Relaxed structures from a DFT study of these cases:
- a regular C-C bond with added 2 H near the interface of SiO2 on the polar faces of 4H-SiC (model 4)
- a regular C-C bond near the interface of SiO2 on the polar faces of 4H-SiC (model 4)

They can include metastable forms and reference structures, such as a clean host or a free molecule. Learned potentials proposed many of the starting structures, and made any amorphous part.

A periodic cell (C92H10O62Si118, charge +2), relaxed in r2SCAN:
282
Lattice="11.0972 0 0 -0.4268 11.089 0 -0.2095 -0.4619 25.8273" pbc="T T T"
C 8.879 4.124 0.639
C 10.208 9.216 0.554
C 1.639 0.395 0.707
C 9.732 1.125 0.716
C 6.708 1.918 0.685
C 0.755 3.33 0.711
C 7.17 9.966 0.675
C 4.174 10.668 0.737
C 3.763 2.576 0.827
C 5.916 4.717 0.807
C 2.941 5.535 0.778
C -0.049 6.281 0.759
C 8.041 7.033 0.786
C 5.065 7.737 0.821
C 2.176 8.562 0.759
Si 6.31 0.153 1.249
Si 0.345 1.608 1.341
Si 8.446 2.374 1.293
Si 10.588 4.571 1.338
Si 1.674 6.789 1.3
Si 9.764 7.521 1.305
Si 0.8 9.749 1.307
Si 8.913 10.461 1.25
Si 3.343 0.843 1.371
Si 2.473 3.818 1.352
Si 7.622 5.306 1.368
Si 4.639 6.008 1.358
Si 6.765 8.24 1.374
Si 5.439 3.058 1.512
Si 3.836 8.972 1.508
C 6.344 0.13 3.194
C 0.358 1.6 3.234
C 8.466 2.352 3.21
C 10.597 4.559 3.235
C 1.657 6.792 3.219
C 9.759 7.525 3.217
C 0.79 9.727 3.214
C 8.906 10.463 3.18
C 3.349 0.848 3.264
C 5.472 3.062 3.349
C 2.485 3.814 3.255
C 7.62 5.296 3.262
C 4.651 6.019 3.264
C 6.771 8.258 3.263
C 3.804 8.987 3.345
Si 9.745 1.105 3.833
Si -0.059 6.293 3.841
Si 10.178 9.24 3.842
Si 7.197 9.987 3.839
Si 1.637 0.363 3.86
Si 6.775 1.834 3.877
Si 3.754 2.575 3.904
Si 0.777 3.326 3.863
Si 8.898 4.064 3.867
Si 5.92 4.8 3.905
Si 2.926 5.544 3.858
Si 8.056 7.027 3.866
Si 5.08 7.744 3.907
Si 2.07 8.5 3.877
Si 4.224 10.727 3.887
C 9.745 1.104 5.742
C -0.064 6.285 5.744
C 10.176 9.244 5.744
C 7.194 9.985 5.748
C 1.639 0.366 5.756
C 6.774 1.838 5.775
C 3.769 2.579 5.785
C 0.78 3.322 5.756
C 8.899 4.058 5.764
C 5.919 4.801 5.787
C 2.924 5.544 5.754
C 8.049 7.021 5.764
C 5.069 7.755 5.788
C 2.066 8.503 5.766
C 4.217 10.724 5.776
Si 8.049 0.61 6.394
Si 5.064 1.352 6.403
Si 2.059 2.095 6.387
Si 10.175 2.825 6.386
Si 7.198 3.564 6.4
Si 4.204 4.309 6.384
Si 1.214 5.049 6.369
Si 9.328 5.785 6.378
Si 6.342 6.525 6.403
Si 3.351 7.267 6.386
Si 0.357 8.011 6.378
Si 8.47 8.751 6.377
Si 5.494 9.488 6.398
Si 2.501 10.23 6.384
Si 10.6 10.967 6.374
C -0.068 -0.116 8.279
C 8.045 0.61 8.304
C 5.064 1.347 8.308
C 2.063 2.103 8.283
C 10.175 2.823 8.304
C 7.198 3.564 8.312
C 4.208 4.304 8.277
C 1.214 5.048 8.266
C 9.321 5.784 8.283
C 6.329 6.524 8.301
C 3.35 7.266 8.285
C 0.355 8.011 8.284
C 8.465 8.748 8.285
C 5.491 9.488 8.311
C 2.502 10.23 8.286
Si 1.646 0.38 8.886
Si 9.746 1.095 8.925
Si 6.768 1.84 8.927
Si 3.777 2.582 8.888
Si 0.785 3.335 8.904
Si 8.908 4.063 8.918
Si 5.907 4.793 8.902
Si 2.925 5.531 8.876
Si -0.064 6.275 8.879
Si 8.035 7.018 8.888
Si 5.051 7.763 8.914
Si 2.073 8.502 8.889
Si 10.171 9.253 8.89
Si 7.199 9.98 8.929
Si 4.204 10.711 8.93
C 1.65 0.393 10.768
C 9.74 1.091 10.847
C 6.767 1.841 10.842
C 3.78 2.576 10.774
C 0.784 3.341 10.817
C 8.911 4.067 10.849
C 5.9 4.786 10.811
C 2.929 5.516 10.759
C -0.06 6.276 10.768
C 8.027 7.015 10.779
C 5.047 7.764 10.83
C 2.071 8.497 10.78
C 10.174 9.257 10.785
C 7.199 9.982 10.85
C 4.201 10.706 10.853
Si 9.754 7.517 11.336
Si 3.352 0.879 11.429
Si 0.359 1.607 11.407
Si 5.456 3.053 11.428
Si 2.514 3.79 11.411
Si 7.602 5.292 11.401
Si 4.612 6.029 11.392
Si 1.658 6.753 11.357
Si 6.765 8.259 11.431
Si 0.8 9.757 11.361
Si 6.339 0.116 11.476
Si 8.474 2.336 11.459
Si 10.626 4.587 11.467
Si 3.748 8.979 11.476
Si 8.905 10.448 11.512
C 1.691 6.698 13.212
C 9.742 7.512 13.167
C 0.839 9.802 13.212
C 0.341 1.616 13.274
C 2.625 3.672 13.324
C 7.561 5.274 13.341
C 4.597 6.026 13.295
C 6.772 8.25 13.343
C 6.336 0.121 13.391
C 3.385 1.032 13.357
C 8.453 2.351 13.4
C 5.3 3.005 13.378
C 10.648 4.612 13.515
C 3.727 8.977 13.473
C 8.911 10.422 13.577
C 3.754 2.571 13.795
Si 5.799 4.758 13.825
Si 8.094 7.033 13.818
Si 1.652 0.419 13.871
Si 8.883 4.092 13.886
Si 2.913 5.462 13.886
Si 5.077 7.72 13.917
Si 1.894 8.432 13.944
Si 9.779 1.114 14.003
Si 6.724 1.848 13.989
Si 0.862 3.281 13.963
Si 0 6.491 13.954
Si 10.345 9.116 13.959
Si 4.169 10.762 13.978
Si 7.125 9.95 14.086
H 3.729 2.578 14.889
C 0.373 8.019 15.175
O 1.454 0.445 15.52
O 2.838 5.438 15.531
O 8.407 6.946 15.455
O 5.372 7.468 15.542
O 10.018 1.321 15.645
O 6.943 1.972 15.632
O 0.889 3.044 15.617
O 5.598 4.855 15.609
O 4.212 10.701 15.625
O 8.571 4.316 15.72
O 6.724 9.884 15.719
Si 0.463 1.56 16.182
H 5.597 4.016 16.181
H 8.933 3.586 16.259
H 0.382 8.081 16.256
Si 8.418 5.845 16.595
Si 5.532 6.301 16.606
Si 5.4 10.238 16.631
Si 2.825 5.494 17.141
Si 6.694 1.862 17.225
O 6.977 6.033 17.344
O 5.513 3.002 17.425
O 9.726 5.687 17.473
O 1.363 6.069 17.521
O 4.227 6.298 17.529
O 6.152 0.414 17.591
O 4.857 9.182 17.748
O 0.545 1.486 17.764
O 3.172 4.109 17.906
O 7.987 2.095 18.175
Si -0.06 6.196 18.306
Si 4.456 3.432 18.639
O -0.42 7.745 18.59
O 10.511 10.38 19.125
Si 0.239 0.873 19.227
Si 4.575 9.554 19.329
O 3.845 2.167 19.352
O 3.931 -0.341 19.514
O 5.404 4.289 19.637
O 0.015 5.199 19.584
Si -0.027 8.945 19.625
O 1.578 8.953 19.701
O 10.092 1.764 19.79
Si 8.479 1.975 19.771
O 5.983 9.901 19.975
O 1.605 0.958 20.089
O 4.02 8.274 20.149
Si 3.224 0.941 20.183
O 2.214 6.425 20.198
O 7.919 3.39 20.363
Si 2.511 7.975 20.6
O 7.879 0.757 20.651
Si 1.068 5.42 20.79
Si 6.441 3.896 20.858
O 8.3 9.323 20.937
O -0.505 8.491 21.099
Si 7.058 10.328 21.07
O 1.814 4.129 21.417
O 5.802 2.604 21.568
O 3.643 1.127 21.736
O 8.562 6.774 21.702
O 6.538 5.164 21.837
Si 9.16 8.275 21.81
O 0.384 6.165 22.045
O 2.133 8.194 22.169
Si 4.582 2.178 22.525
O 6.536 10.073 22.579
Si 7.484 6.123 22.738
O 3.815 3.537 22.947
Si 2.455 4.37 22.917
Si 1.384 7.024 23.036
O 2.614 5.956 23.291
O 6.623 7.388 23.357
O 9.181 8.564 23.412
Si 6.232 8.954 23.729
O 5.215 1.543 23.875
O 8.226 5.181 23.866
O 4.626 9.043 23.934
O 7.654 2.557 24.038
O 2.963 -0.335 24.134
O 0.979 1.436 24.102
O 10.125 3.28 24.084
O 1.489 3.922 24.099
O -0.023 10.063 24.068
O 0.326 7.473 24.17
Si 10.371 8.687 24.522
Si 8.651 3.742 24.571
Si 1.465 0.011 24.677
Si 0.467 2.85 24.694
Si 6.277 2.28 24.862
Si 3.458 9.635 24.872
O 7.028 9.472 25.043
O 5.741 3.839 25.215
O 2.446 8.335 25.194
H 9.53 0.674 25.443
H 2.77 5.084 25.516
H -0.264 5.8 25.491
H 7.793 6.571 25.522
H 3.619 2.127 25.561
H 4.794 7.28 25.556

A periodic cell (C92H10O62Si118, charge +2), relaxed in r2SCAN:
282
Lattice="11.0972 0 0 -0.4268 11.089 0 -0.2095 -0.4619 25.8273" pbc="T T T"
C 8.884 4.114 0.645
C 10.212 9.21 0.552
C 1.645 0.388 0.708
C 9.737 1.118 0.719
C 6.712 1.911 0.691
C 0.761 3.324 0.711
C 7.175 9.96 0.688
C 4.178 10.66 0.742
C 3.768 2.57 0.83
C 5.92 4.711 0.809
C 2.946 5.529 0.778
C -0.045 6.275 0.76
C 8.045 7.027 0.79
C 5.069 7.732 0.826
C 2.179 8.555 0.765
Si 6.314 0.147 1.256
Si 0.351 1.603 1.342
Si 8.451 2.366 1.298
Si 10.593 4.565 1.339
Si 1.679 6.783 1.302
Si 9.769 7.516 1.306
Si 0.803 9.743 1.309
Si 8.92 10.455 1.255
Si 3.348 0.837 1.374
Si 2.479 3.813 1.353
Si 7.627 5.3 1.369
Si 4.644 6.002 1.36
Si 6.77 8.233 1.381
Si 5.444 3.052 1.516
Si 3.84 8.966 1.513
C 6.35 0.126 3.199
C 0.365 1.596 3.235
C 8.472 2.347 3.214
C 10.604 4.555 3.237
C 1.663 6.788 3.221
C 9.766 7.522 3.218
C 0.796 9.723 3.216
C 8.913 10.459 3.183
C 3.355 0.844 3.267
C 2.491 3.811 3.256
C 7.626 5.292 3.263
C 4.657 6.015 3.266
C 6.777 8.254 3.268
C 3.81 8.983 3.35
C 5.478 3.058 3.352
Si 9.751 1.101 3.835
Si -0.052 6.289 3.842
Si 10.185 9.237 3.845
Si 7.203 9.983 3.842
Si 1.643 0.36 3.862
Si 6.781 1.831 3.881
Si 3.76 2.571 3.906
Si 0.784 3.323 3.864
Si 8.905 4.06 3.868
Si 5.926 4.797 3.906
Si 2.933 5.54 3.86
Si 8.063 7.022 3.868
Si 5.086 7.74 3.91
Si 2.076 8.496 3.879
Si 4.229 10.724 3.89
C 9.753 1.102 5.744
C -0.056 6.283 5.744
C 10.184 9.242 5.746
C 1.647 0.364 5.758
C 6.781 1.837 5.778
C 3.776 2.577 5.787
C 0.788 3.32 5.757
C 8.907 4.056 5.764
C 5.927 4.799 5.788
C 2.931 5.542 5.755
C 8.057 7.019 5.765
C 5.076 7.753 5.791
C 2.073 8.501 5.768
C 7.202 9.984 5.75
C 4.224 10.723 5.779
Si 8.057 0.608 6.396
Si 5.071 1.351 6.405
Si 2.067 2.093 6.388
Si 10.183 2.823 6.388
Si 7.207 3.563 6.401
Si 4.211 4.307 6.385
Si 1.221 5.047 6.37
Si 9.336 5.784 6.378
Si 6.35 6.523 6.403
Si 3.359 7.266 6.387
Si 0.365 8.008 6.38
Si 8.478 8.75 6.377
Si 5.501 9.487 6.399
Si 2.509 10.228 6.387
Si 10.608 10.966 6.376
C -0.058 -0.116 8.28
C 8.055 0.611 8.306
C 5.073 1.347 8.312
C 2.072 2.103 8.285
C 10.185 2.823 8.304
C 7.208 3.565 8.312
C 4.216 4.303 8.276
C 1.223 5.048 8.267
C 9.331 5.784 8.282
C 6.339 6.523 8.3
C 3.359 7.265 8.285
C 0.364 8.011 8.284
C 8.475 8.75 8.284
C 5.5 9.488 8.312
C 2.511 10.23 8.289
Si 1.655 0.381 8.887
Si 9.757 1.097 8.926
Si 6.779 1.842 8.926
Si 3.785 2.583 8.889
Si 0.794 3.336 8.907
Si 8.919 4.063 8.919
Si 5.915 4.793 8.899
Si 2.933 5.53 8.876
Si -0.055 6.275 8.88
Si 8.045 7.019 8.885
Si 5.061 7.763 8.912
Si 2.081 8.501 8.89
Si 10.181 9.253 8.89
Si 7.208 9.981 8.928
Si 4.214 10.711 8.931
C 1.661 0.394 10.769
C 9.751 1.094 10.848
C 6.78 1.845 10.847
C 3.789 2.577 10.777
C 0.793 3.344 10.819
C 8.923 4.071 10.844
C 5.909 4.788 10.806
C 2.937 5.517 10.759
C -0.05 6.276 10.768
C 8.039 7.019 10.77
C 5.059 7.766 10.826
C 2.081 8.498 10.78
C 10.186 9.259 10.783
C 7.209 9.985 10.851
C 4.213 10.707 10.859
Si 9.765 7.519 11.334
Si 3.361 0.88 11.432
Si 0.371 1.61 11.409
Si 5.466 3.058 11.416
Si 2.522 3.792 11.414
Si 7.614 5.297 11.395
Si 4.62 6.032 11.386
Si 1.667 6.754 11.359
Si 6.778 8.257 11.428
Si 0.811 9.758 11.362
Si 6.351 0.118 11.47
Si 8.493 2.347 11.46
Si 10.634 4.59 11.479
Si 3.758 8.976 11.475
Si 8.918 10.449 11.51
C 1.704 6.699 13.213
C 9.755 7.514 13.162
C 0.852 9.805 13.213
C 0.353 1.619 13.274
C 2.636 3.672 13.328
C 7.571 5.282 13.306
C 4.605 6.029 13.287
C 6.785 8.251 13.337
C 6.349 0.124 13.414
C 3.397 1.032 13.361
C 8.473 2.367 13.406
C 5.312 3.009 13.386
C 10.659 4.617 13.515
C 3.741 8.973 13.466
C 8.924 10.421 13.563
C 3.762 2.571 13.799
Si 5.821 4.776 13.804
Si 8.109 7.027 13.822
Si 1.661 0.422 13.88
Si 6.746 1.859 13.898
Si 2.925 5.464 13.889
Si 5.094 7.718 13.915
Si 1.904 8.432 13.945
Si 9.798 1.107 14.001
Si 0.865 3.285 13.973
Si 8.892 4.128 13.965
Si 0.01 6.491 13.954
Si 10.358 9.112 13.956
Si 4.169 10.753 13.975
Si 7.152 9.94 14.079
H 3.735 2.579 14.893
C 0.384 8.021 15.172
O 8.42 6.925 15.445
O 1.474 0.453 15.529
O 2.861 5.437 15.534
O 5.397 7.465 15.541
O 10.033 1.263 15.639
O 0.893 3.034 15.62
O 8.527 4.274 15.645
O 5.586 4.853 15.581
O 4.214 10.66 15.62
O 7.137 2.127 15.735
H 7.8 2.909 15.749
O 6.749 9.879 15.711
H 5.578 4.023 16.14
Si 0.46 1.556 16.19
H 0.385 8.082 16.254
Si 8.451 5.714 16.506
Si 5.581 6.291 16.602
Si 5.414 10.203 16.609
Si 2.852 5.517 17.144
O 7.017 5.963 17.305
Si 6.701 1.881 17.368
O 9.769 5.672 17.401
O 6.153 0.422 17.509
O 5.509 2.993 17.46
O 1.399 6.106 17.517
O 4.271 6.298 17.524
O 0.536 1.481 17.774
O 4.902 9.183 17.767
O 3.186 4.136 17.929
O 7.954 2.053 18.335
Si -0.056 6.196 18.26
O -0.416 7.745 18.572
Si 4.456 3.461 18.678
O 10.508 10.381 19.138
Si 0.243 0.872 19.24
Si 4.582 9.592 19.335
O 3.914 -0.315 19.448
O 3.842 2.202 19.396
O 0.042 5.215 19.554
Si -0.033 8.936 19.617
O 5.444 4.291 19.658
O 1.575 8.954 19.711
O 10.124 1.774 19.843
Si 8.517 1.979 19.903
O 5.959 10.037 19.991
O 1.61 0.96 20.099
Si 3.224 0.944 20.181
O 2.254 6.434 20.201
O 4.034 8.325 20.175
O 7.954 3.398 20.475
Si 2.523 7.989 20.606
O 7.958 0.757 20.797
Si 1.087 5.433 20.763
Si 6.451 3.893 20.905
O 8.242 9.261 20.927
O 10.569 8.486 21.087
Si 7.059 10.328 21.111
O 1.821 4.135 21.398
O 5.793 2.59 21.577
O 3.662 1.083 21.735
O 8.563 6.743 21.725
Si 9.146 8.252 21.805
O 6.513 5.157 21.89
O 0.396 6.171 22.02
O 2.138 8.199 22.175
Si 4.574 2.153 22.532
O 6.529 10.05 22.608
Si 7.486 6.107 22.769
O 3.79 3.503 22.948
Si 2.446 4.364 22.906
Si 1.387 7.02 23.026
O 2.616 5.95 23.282
O 6.632 7.371 23.392
O 9.181 8.566 23.404
Si 6.233 8.933 23.754
O 5.213 1.529 23.884
O 8.238 5.166 23.887
O 7.651 2.546 24.042
O 4.626 9.018 23.95
O 2.969 -0.346 24.136
O 1.003 1.434 24.104
O 10.121 3.246 24.088
O 1.468 3.931 24.084
O -0.021 10.061 24.069
O 0.324 7.466 24.159
Si 10.373 8.683 24.515
Si 8.654 3.722 24.581
Si 1.472 0.004 24.679
Si 0.472 2.842 24.693
Si 6.275 2.27 24.867
Si 3.459 9.623 24.879
O 7.031 9.467 25.059
O 5.741 3.83 25.217
O 2.443 8.328 25.201
H 9.534 0.668 25.446
H 2.774 5.078 25.515
H -0.258 5.796 25.492
H 7.796 6.568 25.527
H 3.623 2.12 25.564
H 4.799 7.274 25.561

A periodic cell (C92H10O62Si118, charge +2), relaxed in r2SCAN:
282
Lattice="11.0972 0 0 -0.4268 11.089 0 -0.2095 -0.4619 25.8273" pbc="T T T"
C 8.881 4.117 0.643
C 10.207 9.212 0.552
C 1.64 0.39 0.708
C 9.734 1.12 0.718
C 6.71 1.913 0.691
C 0.758 3.327 0.709
C 7.171 9.961 0.687
C 4.175 10.662 0.74
C 3.766 2.572 0.829
C 5.918 4.713 0.809
C 2.943 5.531 0.777
C -0.047 6.276 0.76
C 8.043 7.029 0.789
C 5.067 7.734 0.825
C 2.175 8.557 0.764
Si 6.31 0.149 1.255
Si 0.348 1.605 1.341
Si 8.449 2.369 1.296
Si 10.591 4.566 1.337
Si 1.676 6.785 1.302
Si 9.766 7.518 1.305
Si 0.799 9.744 1.306
Si 8.916 10.457 1.255
Si 3.344 0.839 1.372
Si 2.476 3.815 1.351
Si 7.625 5.301 1.369
Si 4.642 6.004 1.358
Si 6.767 8.235 1.38
Si 5.442 3.054 1.515
Si 3.837 8.968 1.511
C 6.349 0.127 3.198
C 0.364 1.597 3.235
C 8.472 2.348 3.213
C 10.603 4.556 3.236
C 1.663 6.789 3.22
C 9.766 7.523 3.218
C 0.795 9.724 3.215
C 8.912 10.46 3.183
C 3.355 0.845 3.266
C 2.491 3.812 3.255
C 7.626 5.293 3.263
C 4.657 6.016 3.265
C 6.777 8.255 3.267
C 3.81 8.984 3.348
C 5.478 3.059 3.351
Si 9.752 1.103 3.834
Si -0.052 6.29 3.841
Si 10.185 9.238 3.843
Si 7.203 9.985 3.842
Si 1.643 0.361 3.86
Si 6.781 1.831 3.879
Si 3.76 2.572 3.904
Si 0.784 3.324 3.862
Si 8.905 4.061 3.867
Si 5.927 4.798 3.905
Si 2.933 5.541 3.858
Si 8.063 7.024 3.867
Si 5.087 7.741 3.909
Si 2.076 8.497 3.877
Si 4.229 10.725 3.889
C 9.756 1.103 5.744
C -0.054 6.284 5.743
C 10.187 9.242 5.745
C 1.65 0.364 5.758
C 6.784 1.837 5.777
C 3.779 2.577 5.786
C 0.79 3.321 5.756
C 8.909 4.056 5.764
C 5.93 4.799 5.787
C 2.934 5.543 5.754
C 8.06 7.02 5.764
C 5.078 7.754 5.789
C 2.076 8.502 5.767
C 7.204 9.985 5.75
C 4.227 10.723 5.779
Si 8.06 0.609 6.395
Si 5.075 1.351 6.404
Si 2.07 2.094 6.386
Si 10.186 2.823 6.386
Si 7.209 3.563 6.4
Si 4.214 4.308 6.383
Si 1.224 5.048 6.367
Si 9.339 5.784 6.377
Si 6.353 6.524 6.402
Si 3.362 7.266 6.385
Si 0.368 8.009 6.378
Si 8.481 8.75 6.376
Si 5.504 9.487 6.398
Si 2.512 10.228 6.386
Si 10.611 10.966 6.375
C -0.052 -0.116 8.281
C 8.06 0.611 8.308
C 5.079 1.347 8.311
C 2.078 2.103 8.285
C 10.19 2.822 8.304
C 7.213 3.565 8.31
C 4.221 4.303 8.274
C 1.228 5.047 8.266
C 9.336 5.783 8.28
C 6.343 6.524 8.297
C 3.364 7.265 8.283
C 0.37 8.011 8.284
C 8.479 8.75 8.283
C 5.505 9.488 8.311
C 2.517 10.231 8.29
Si 1.662 0.381 8.886
Si 9.762 1.097 8.925
Si 6.785 1.843 8.928
Si 3.793 2.583 8.887
Si 0.799 3.335 8.902
Si 8.923 4.063 8.917
Si 5.921 4.795 8.901
Si 2.94 5.531 8.873
Si -0.05 6.274 8.876
Si 8.05 7.018 8.884
Si 5.067 7.763 8.913
Si 2.088 8.5 8.889
Si 10.186 9.252 8.887
Si 7.213 9.98 8.929
Si 4.222 10.711 8.932
C 1.67 0.393 10.772
C 6.787 1.846 10.846
C 3.8 2.576 10.775
C 0.802 3.341 10.823
C 8.929 4.067 10.842
C 5.915 4.789 10.801
C 2.946 5.518 10.755
C -0.042 6.276 10.766
C 8.046 7.017 10.765
C 5.065 7.766 10.823
C 2.091 8.496 10.78
C 10.194 9.258 10.78
C 9.759 1.094 10.855
C 7.216 9.984 10.853
C 4.223 10.707 10.861
Si 9.769 7.516 11.329
Si 3.376 0.88 11.431
Si 0.379 1.604 11.4
Si 5.478 3.065 11.429
Si 2.539 3.795 11.396
Si 7.617 5.295 11.401
Si 4.631 6.032 11.395
Si 1.677 6.753 11.357
Si 6.784 8.251 11.428
Si 0.819 9.753 11.356
Si 6.362 0.122 11.477
Si 8.494 2.347 11.464
Si 10.634 4.592 11.461
Si 3.771 8.976 11.48
Si 8.924 10.445 11.506
C 1.714 6.698 13.213
C 9.766 7.512 13.156
C 0.861 9.801 13.207
C 0.364 1.613 13.293
C 2.653 3.67 13.321
C 7.582 5.277 13.294
C 4.611 6.032 13.283
C 6.795 8.242 13.329
C 6.365 0.128 13.42
C 3.412 1.031 13.367
C 8.476 2.364 13.415
C 5.321 3.018 13.375
C 10.668 4.614 13.522
C 3.753 8.977 13.471
C 8.936 10.418 13.563
C 3.787 2.571 13.796
Si 0.878 3.297 13.848
Si 8.116 7.013 13.819
Si 1.686 0.404 13.861
Si 6.737 1.872 13.933
Si 5.825 4.787 13.896
Si 2.945 5.47 13.887
Si 5.105 7.711 13.94
Si 1.922 8.432 13.942
Si 10.365 9.106 13.949
Si 9.787 1.105 13.987
Si 8.884 4.128 13.971
Si 0.021 6.499 13.953
Si 4.193 10.751 13.986
Si 7.158 9.924 14.072
H 3.779 2.592 14.89
C 0.398 8.025 15.169
O 8.453 6.913 15.433
O 1.499 0.408 15.53
O 5.672 4.883 15.536
O 2.792 5.353 15.534
O 10.053 1.271 15.64
O 8.554 4.263 15.646
O 5.386 7.492 15.561
O 4.253 10.677 15.631
O 7.092 2.158 15.741
O 0.94 2.983 15.66
O 6.771 9.828 15.695
H 7.696 2.99 15.763
Si 0.448 1.4 16.238
H 1.633 3.446 16.163
H 0.396 8.084 16.25
Si 8.461 5.709 16.508
Si 5.626 6.195 16.518
Si 5.448 10.163 16.61
Si 2.899 5.549 17.146
O 7.056 5.98 17.314
Si 6.677 1.858 17.381
O 9.817 5.667 17.363
O 6.308 0.339 17.505
O 1.434 6.135 17.518
O 4.319 6.273 17.484
O 5.403 2.798 17.588
O 0.572 1.44 17.805
O 4.861 9.195 17.777
O 3.142 4.121 17.886
Si -0.035 6.212 18.244
O 7.959 2.089 18.314
O -0.412 7.757 18.555
Si 4.394 3.432 18.698
O 10.452 10.377 19.136
Si 0.209 0.854 19.293
Si 4.554 9.64 19.331
O 3.906 -0.235 19.424
O 3.636 2.312 19.517
O 0.056 5.23 19.539
Si -0.06 8.939 19.617
O 5.382 4.298 19.658
O 1.545 8.994 19.727
O 10.104 1.801 19.829
Si 8.487 2.002 19.885
O 5.928 10.071 20.005
O 1.551 0.901 20.178
Si 3.172 0.958 20.229
O 2.243 6.472 20.207
O 4 8.391 20.195
O 7.914 3.412 20.466
Si 2.498 8.027 20.62
O 7.957 0.769 20.784
Si 1.086 5.455 20.762
Si 6.404 3.9 20.889
O 8.216 9.265 20.927
O 10.538 8.476 21.078
Si 7.043 10.346 21.11
O 1.815 4.156 21.395
O 5.763 2.584 21.561
O 8.535 6.742 21.72
O 3.645 1.052 21.775
Si 9.116 8.25 21.802
O 6.478 5.155 21.89
O 0.384 6.183 22.02
O 2.111 8.22 22.19
Si 4.559 2.148 22.536
O 6.526 10.068 22.614
Si 7.458 6.104 22.762
O 3.777 3.501 22.949
Si 2.439 4.373 22.904
Si 1.373 7.028 23.032
O 2.606 5.96 23.283
O 6.616 7.377 23.387
O 9.169 8.565 23.4
Si 6.226 8.942 23.751
O 5.208 1.533 23.887
O 8.216 5.166 23.881
O 4.62 9.027 23.947
O 7.648 2.544 24.041
O 2.959 -0.344 24.14
O 0.991 1.436 24.103
O 10.115 3.257 24.086
O 1.461 3.936 24.082
O -0.032 10.063 24.068
O 0.311 7.467 24.168
Si 10.359 8.685 24.513
Si 8.646 3.727 24.576
Si 1.462 0.006 24.678
Si 0.465 2.847 24.69
Si 6.273 2.272 24.867
Si 3.453 9.626 24.878
O 7.027 9.467 25.058
O 5.74 3.832 25.218
O 2.439 8.329 25.199
H 9.531 0.669 25.445
H 2.772 5.079 25.514
H -0.26 5.797 25.493
H 7.795 6.568 25.526
H 3.622 2.122 25.563
H 4.797 7.277 25.559
